Relaxed structures: P-3m1 Mg3Sb2(10-11) on F-43m InP(110)

4 cells of Mg3Sb2(10-11) on 6 of InP(110), with [11-2-3] along [1-10]; the film is strained by +1.3% and −3.1% in the plane and +1.6% along its normal. The learned potential PET-MAD placed the film on the substrate, for up to three pairs of terminations. DFT then relaxed up to 6 Å on each side of the interface, with the rest of the substrate held and the rest of the film rigid, and the same atoms of each slab alone.

The interface (66 In, 84 Mg, 66 P and 56 Sb atoms), relaxed in r2SCAN+rVV10:
272
Lattice="-8.3241 0 0 -4.162 -17.658 0 0 0 60.48" pbc="T T F"
P -10.407 -13.423 7.097
P -6.245 -13.423 7.097
P -6.245 -7.537 7.097
P -2.083 -7.537 7.097
P -6.245 -1.651 7.097
P -2.083 -1.651 7.097
In -8.327 -12.19 7.758
In -4.165 -12.19 7.758
In -8.327 -6.304 7.758
In -4.165 -6.304 7.758
In -8.327 -0.418 7.758
In -4.165 -0.418 7.758
In -10.403 -14.728 9.317
In -6.24 -14.728 9.317
In -10.403 -8.842 9.317
In -6.24 -8.842 9.317
In -6.24 -2.956 9.317
In -2.079 -2.956 9.317
P -8.322 -16.192 9.417
P -4.16 -16.192 9.417
P -8.322 -10.306 9.417
P -4.16 -10.306 9.417
P -8.322 -4.42 9.417
P -4.16 -4.42 9.417
P -10.404 -13.275 11.451
P -6.242 -13.275 11.451
In -8.322 -11.793 11.511
In -4.16 -11.793 11.511
P -6.242 -7.389 11.451
P -2.08 -7.389 11.451
In -8.322 -5.907 11.511
In -4.16 -5.907 11.511
P -6.242 -1.503 11.451
P -2.08 -1.503 11.451
In -8.322 -0.021 11.511
In -4.16 -0.021 11.511
P -8.324 -16.186 13.557
P -4.162 -16.186 13.557
In -10.405 -14.715 13.557
In -6.243 -14.715 13.557
P -8.324 -10.3 13.557
P -4.162 -10.3 13.557
In -6.243 -8.829 13.557
In -2.081 -8.829 13.557
P -8.324 -4.415 13.557
P -4.162 -4.415 13.557
In -6.243 -2.943 13.557
In -2.081 -2.943 13.557
P -10.405 -13.243 15.638
P -6.243 -13.243 15.638
In -8.324 -11.772 15.638
In -4.162 -11.772 15.638
P -6.243 -7.357 15.638
P -2.081 -7.357 15.638
In -8.324 -5.886 15.638
In -4.162 -5.886 15.638
P -6.243 -1.472 15.638
P -2.081 -1.472 15.638
In -4.162 0 15.638
In 0 0 15.638
P -8.324 -16.186 17.719
P -4.162 -16.186 17.719
In -10.405 -14.715 17.719
In -6.243 -14.715 17.719
P -8.324 -10.3 17.719
P -4.162 -10.3 17.719
In -6.243 -8.829 17.719
In -2.081 -8.829 17.719
P -8.324 -4.415 17.719
P -4.162 -4.415 17.719
In -6.243 -2.943 17.719
In -2.081 -2.943 17.719
P -10.405 -13.243 19.8
P -6.243 -13.243 19.8
In -8.324 -11.772 19.8
In -4.162 -11.772 19.8
P -6.243 -7.357 19.8
P -2.081 -7.357 19.8
In -8.324 -5.886 19.8
In -4.162 -5.886 19.8
P -6.243 -1.472 19.8
P -2.081 -1.472 19.8
In -4.162 0 19.8
In 0 0 19.8
P -8.324 -16.186 21.881
P -4.162 -16.186 21.881
In -10.405 -14.715 21.881
In -6.243 -14.715 21.881
P -8.324 -10.3 21.881
P -4.162 -10.3 21.881
In -6.243 -8.829 21.881
In -2.081 -8.829 21.881
P -8.324 -4.415 21.881
P -4.162 -4.415 21.881
In -6.243 -2.943 21.881
In -2.081 -2.943 21.881
In -4.169 -11.816 23.93
P -6.242 -7.344 23.939
P -2.091 -7.335 23.902
In -4.174 -5.896 23.946
P -2.076 -1.423 23.915
In -12.468 -17.621 23.992
In -8.327 -17.628 24.006
P -10.394 -13.284 24.006
P -6.257 -13.29 23.987
In -8.316 -11.777 23.965
In -8.335 -5.896 23.952
P -6.242 -1.455 23.954
P -8.255 -10.134 25.935
In -6.326 -3.044 25.938
In -2.223 -2.962 25.911
P -4.102 -10.256 25.959
In -2.071 -8.751 25.996
P -4.237 -4.47 26.036
P -8.443 -4.424 26.018
P -4.132 -16.178 26.147
In -10.291 -14.741 26.135
In -6.142 -8.732 26.07
P -8.277 -16.278 26.213
In -6.223 -14.687 26.151
In -3.973 -12.044 27.706
In -0.199 -0.42 27.832
In -8.014 -11.662 27.885
In -8.343 -6.024 28.017
P -2.155 -7.373 28.077
P -6.48 -1.817 28.131
P -2.324 -1.718 28.109
P -6.073 -13.255 28.237
P -10.104 -13.171 28.151
P -6.198 -7.353 28.184
In -4.185 -5.796 28.25
In -4.495 -0.275 28.197
Mg -1.87 -3.457 29.998
Mg -9.856 -8.391 30.271
Mg -8.95 -13.222 30.414
Mg -6.832 -16.984 30.562
Mg -6.612 -2.585 30.585
Mg -6.398 -7.923 30.652
Sb -7.887 -10.45 30.785
Sb -4.437 -4.423 30.844
Sb -8.564 -5.746 30.973
Sb -9.498 -17.617 31.112
Sb -0.736 -1.151 31.311
Sb -6.567 -14.398 31.386
Sb -3.923 -9.02 31.708
Mg -5.237 -11.841 31.796
Mg -4.008 -16.065 31.896
Sb -11.119 -13.519 32.089
Mg -3.567 -1.946 32.228
Mg -2.915 -6.336 32.26
Mg -10.255 -10.89 32.436
Mg -8.961 -15.295 32.697
Mg -7.373 -9.972 33.787
Mg -8.228 -5.479 33.769
Mg -6.235 -14.43 34.137
Mg -0.898 -1.173 34.075
Sb -5.418 -11.784 34.731
Mg -3.89 -8.963 34.681
Sb -6.413 -7.427 34.674
Sb -7.246 -3.006 34.714
Sb -4.196 -16.27 34.779
Mg -11.137 -13.357 34.985
Sb -2.427 -6.208 35.095
Sb -3.482 -1.871 35.111
Sb -9.775 -10.641 35.25
Mg -4.958 -4.738 35.263
Mg -5.97 -0.307 35.307
Sb -8.728 -15.134 35.492
Mg -6.76 -16.951 36.095
Mg -7.801 -12.536 36.095
Mg -8.841 -8.122 36.095
Mg -1.558 -3.707 36.095
Mg -3.968 -16.108 37.489
Mg -5.009 -11.694 37.489
Mg -6.05 -7.279 37.489
Mg -7.09 -2.865 37.489
Sb -11.343 -13.534 38.206
Sb -4.059 -9.12 38.206
Sb -5.1 -4.705 38.206
Sb -6.14 -0.291 38.206
Mg -8.882 -15.173 38.55
Mg -9.922 -10.758 38.55
Mg -2.639 -6.344 38.55
Mg -3.679 -1.929 38.55
Sb -6.424 -16.808 38.893
Sb -7.465 -12.394 38.893
Sb -8.505 -7.979 38.893
Sb -1.222 -3.565 38.893
Mg -5.477 -14.233 39.613
Mg -6.518 -9.819 39.613
Mg -7.558 -5.404 39.613
Mg -0.275 -0.99 39.613
Mg -11.01 -13.391 41.006
Mg -3.726 -8.977 41.006
Mg -4.767 -4.562 41.006
Mg -5.807 -0.148 41.006
Sb -9.02 -15.232 41.723
Sb -10.06 -10.817 41.723
Sb -2.777 -6.403 41.723
Sb -3.817 -1.988 41.723
Mg -6.559 -16.87 42.067
Mg -7.599 -12.455 42.067
Mg -8.64 -8.041 42.067
Mg -1.356 -3.626 42.067
Sb -5.141 -14.091 42.411
Sb -6.182 -9.677 42.411
Sb -7.222 -5.262 42.411
Sb -8.263 -0.848 42.411
Mg -11.478 -15.931 43.13
Mg -4.195 -11.516 43.13
Mg -5.235 -7.102 43.13
Mg -6.276 -2.687 43.13
Mg -8.687 -15.088 44.524
Mg -9.727 -10.674 44.524
Mg -2.444 -6.259 44.524
Mg -3.484 -1.845 44.524
Sb -6.696 -16.929 45.241
Sb -7.737 -12.515 45.241
Sb -8.777 -8.1 45.241
Sb -1.494 -3.686 45.241
Mg -5.276 -14.153 45.585
Mg -6.316 -9.738 45.585
Mg -7.357 -5.324 45.585
Mg -8.398 -0.909 45.585
Sb -11.142 -15.788 45.928
Sb -3.859 -11.374 45.928
Sb -4.899 -6.959 45.928
Sb -5.94 -2.545 45.928
Mg -9.155 -17.628 46.647
Mg -10.196 -13.213 46.647
Mg -2.912 -8.799 46.647
Mg -3.953 -4.385 46.647
Mg -6.364 -16.786 48.041
Mg -7.404 -12.371 48.041
Mg -8.444 -7.957 48.041
Mg -1.161 -3.542 48.041
Sb -5.414 -14.212 48.758
Sb -6.454 -9.797 48.758
Sb -7.495 -5.383 48.758
Sb -8.535 -0.968 48.758
Mg -11.349 -15.874 49.309
Mg -4.065 -11.459 49.309
Mg -5.106 -7.045 49.309
Mg -6.146 -2.63 49.309
Sb -8.824 -17.434 49.425
Sb -9.865 -13.02 49.425
Sb -2.581 -8.605 49.425
Sb -3.622 -4.191 49.425
Mg -7.855 -14.869 50.19
Mg -8.895 -10.454 50.19
Mg -1.612 -6.04 50.19
Mg -2.652 -1.625 50.19
Mg -5.069 -14.031 51.546
Mg -6.11 -9.617 51.546
Mg -7.15 -5.202 51.546
Mg -8.191 -0.788 51.546
Mg -9.042 -17.604 52.316
Mg -10.082 -13.189 52.316
Mg -2.799 -8.775 52.316
Mg -3.839 -4.36 52.316
Sb -11.435 -15.899 52.412
Sb -4.151 -11.485 52.412
Sb -5.192 -7.071 52.412
Sb -6.232 -2.656 52.412
Sb -7.63 -14.69 53.031
Sb -8.67 -10.275 53.031
Sb -1.387 -5.861 53.031
Sb -2.427 -1.446 53.031
Mg -5.637 -16.543 53.435
Mg -6.677 -12.128 53.435
Mg -7.718 -7.714 53.435
Mg -8.758 -3.299 53.435

The strained slab of P-3m1 Mg3Sb2(10-11) alone (84 Mg and 56 Sb atoms), relaxed in r2SCAN+rVV10:
140
Lattice="-8.3241 0 0 -4.162 -17.658 0 0 0 35.84" pbc="T T F"
Mg -7.463 -17.162 6.537
Mg -8.505 -12.749 6.537
Mg -9.545 -8.334 6.537
Mg -2.256 -3.917 6.541
Sb -6.519 -14.601 6.946
Sb -7.559 -10.188 6.944
Sb -8.598 -5.774 6.944
Sb -1.313 -1.355 6.948
Sb -11.024 -13.394 7.552
Sb -3.74 -8.978 7.552
Sb -4.776 -4.561 7.555
Sb -5.818 -0.148 7.554
Mg -4.051 -16.105 7.672
Mg -5.091 -11.687 7.672
Mg -6.128 -7.267 7.672
Mg -7.164 -2.849 7.675
Mg -9.082 -15.263 8.436
Mg -10.122 -10.85 8.433
Mg -2.836 -6.436 8.434
Mg -3.876 -2.018 8.438
Mg -6.293 -14.422 9.78
Mg -7.334 -10.008 9.779
Mg -8.374 -5.594 9.779
Mg -1.09 -1.179 9.783
Sb -4.298 -16.27 10.555
Sb -5.339 -11.856 10.554
Sb -6.379 -7.442 10.554
Sb -7.419 -3.028 10.555
Mg -11.126 -13.419 10.686
Mg -3.842 -9.005 10.686
Mg -4.883 -4.593 10.692
Mg -5.923 -0.175 10.697
Sb -8.722 -15.078 11.225
Sb -9.762 -10.664 11.224
Sb -2.478 -6.249 11.224
Sb -3.519 -1.834 11.227
Mg -6.75 -16.928 11.934
Mg -7.791 -12.513 11.934
Mg -8.831 -8.099 11.934
Mg -1.548 -3.684 11.934
Mg -3.959 -16.086 13.327
Mg -4.999 -11.671 13.327
Mg -6.04 -7.257 13.327
Mg -7.08 -2.842 13.327
Sb -11.333 -13.512 14.045
Sb -4.05 -9.097 14.045
Sb -5.09 -4.683 14.045
Sb -6.131 -0.268 14.045
Mg -8.872 -15.15 14.389
Mg -9.913 -10.735 14.389
Mg -2.629 -6.321 14.389
Mg -3.67 -1.906 14.389
Sb -6.414 -16.786 14.732
Sb -7.455 -12.371 14.732
Sb -8.495 -7.957 14.732
Sb -1.212 -3.542 14.732
Mg -5.468 -14.211 15.451
Mg -6.508 -9.796 15.451
Mg -7.549 -5.382 15.451
Mg -0.265 -0.967 15.451
Mg -11 -13.368 16.845
Mg -3.717 -8.954 16.845
Mg -4.757 -4.539 16.845
Mg -5.798 -0.125 16.845
Sb -9.01 -15.209 17.562
Sb -10.05 -10.795 17.562
Sb -2.767 -6.38 17.562
Sb -3.807 -1.966 17.562
Mg -6.549 -16.847 17.906
Mg -7.59 -12.433 17.906
Mg -8.63 -8.018 17.906
Mg -1.347 -3.604 17.906
Sb -5.132 -14.068 18.249
Sb -6.172 -9.654 18.249
Sb -7.213 -5.239 18.249
Sb -8.253 -0.825 18.249
Mg -11.469 -15.908 18.968
Mg -4.185 -11.493 18.968
Mg -5.226 -7.079 18.968
Mg -6.266 -2.664 18.968
Mg -8.677 -15.066 20.362
Mg -9.718 -10.651 20.362
Mg -2.434 -6.237 20.362
Mg -3.474 -1.822 20.362
Sb -6.687 -16.906 21.079
Sb -7.727 -12.492 21.079
Sb -8.768 -8.077 21.079
Sb -1.484 -3.663 21.079
Mg -5.266 -14.13 21.423
Mg -6.307 -9.716 21.423
Mg -7.347 -5.301 21.423
Mg -8.388 -0.886 21.423
Sb -11.133 -15.766 21.766
Sb -3.849 -11.351 21.766
Sb -4.89 -6.937 21.766
Sb -5.93 -2.522 21.766
Mg -9.146 -17.605 22.486
Mg -10.186 -13.191 22.486
Mg -2.902 -8.776 22.486
Mg -3.943 -4.362 22.486
Mg -6.354 -16.763 23.879
Mg -7.394 -12.348 23.879
Mg -8.435 -7.934 23.879
Mg -1.151 -3.519 23.879
Sb -5.404 -14.189 24.597
Sb -6.445 -9.775 24.597
Sb -7.485 -5.36 24.597
Sb -8.526 -0.946 24.597
Mg -11.339 -15.851 25.148
Mg -4.055 -11.437 25.148
Mg -5.096 -7.022 25.148
Mg -6.136 -2.608 25.148
Sb -8.815 -17.412 25.264
Sb -9.855 -12.997 25.264
Sb -2.572 -8.583 25.264
Sb -3.612 -4.168 25.264
Mg -7.845 -14.846 26.028
Mg -8.886 -10.432 26.028
Mg -1.602 -6.017 26.028
Mg -2.643 -1.603 26.028
Mg -5.06 -14.008 27.384
Mg -6.1 -9.594 27.384
Mg -7.141 -5.179 27.384
Mg -8.181 -0.765 27.384
Mg -9.032 -17.581 28.154
Mg -10.073 -13.166 28.154
Mg -2.789 -8.752 28.154
Mg -3.83 -4.337 28.154
Sb -11.425 -15.877 28.25
Sb -4.142 -11.462 28.25
Sb -5.182 -7.048 28.25
Sb -6.223 -2.633 28.25
Sb -7.62 -14.667 28.869
Sb -8.661 -10.252 28.869
Sb -1.377 -5.838 28.869
Sb -2.418 -1.423 28.869
Mg -5.627 -16.52 29.274
Mg -6.668 -12.106 29.274
Mg -7.708 -7.691 29.274
Mg -8.748 -3.276 29.274
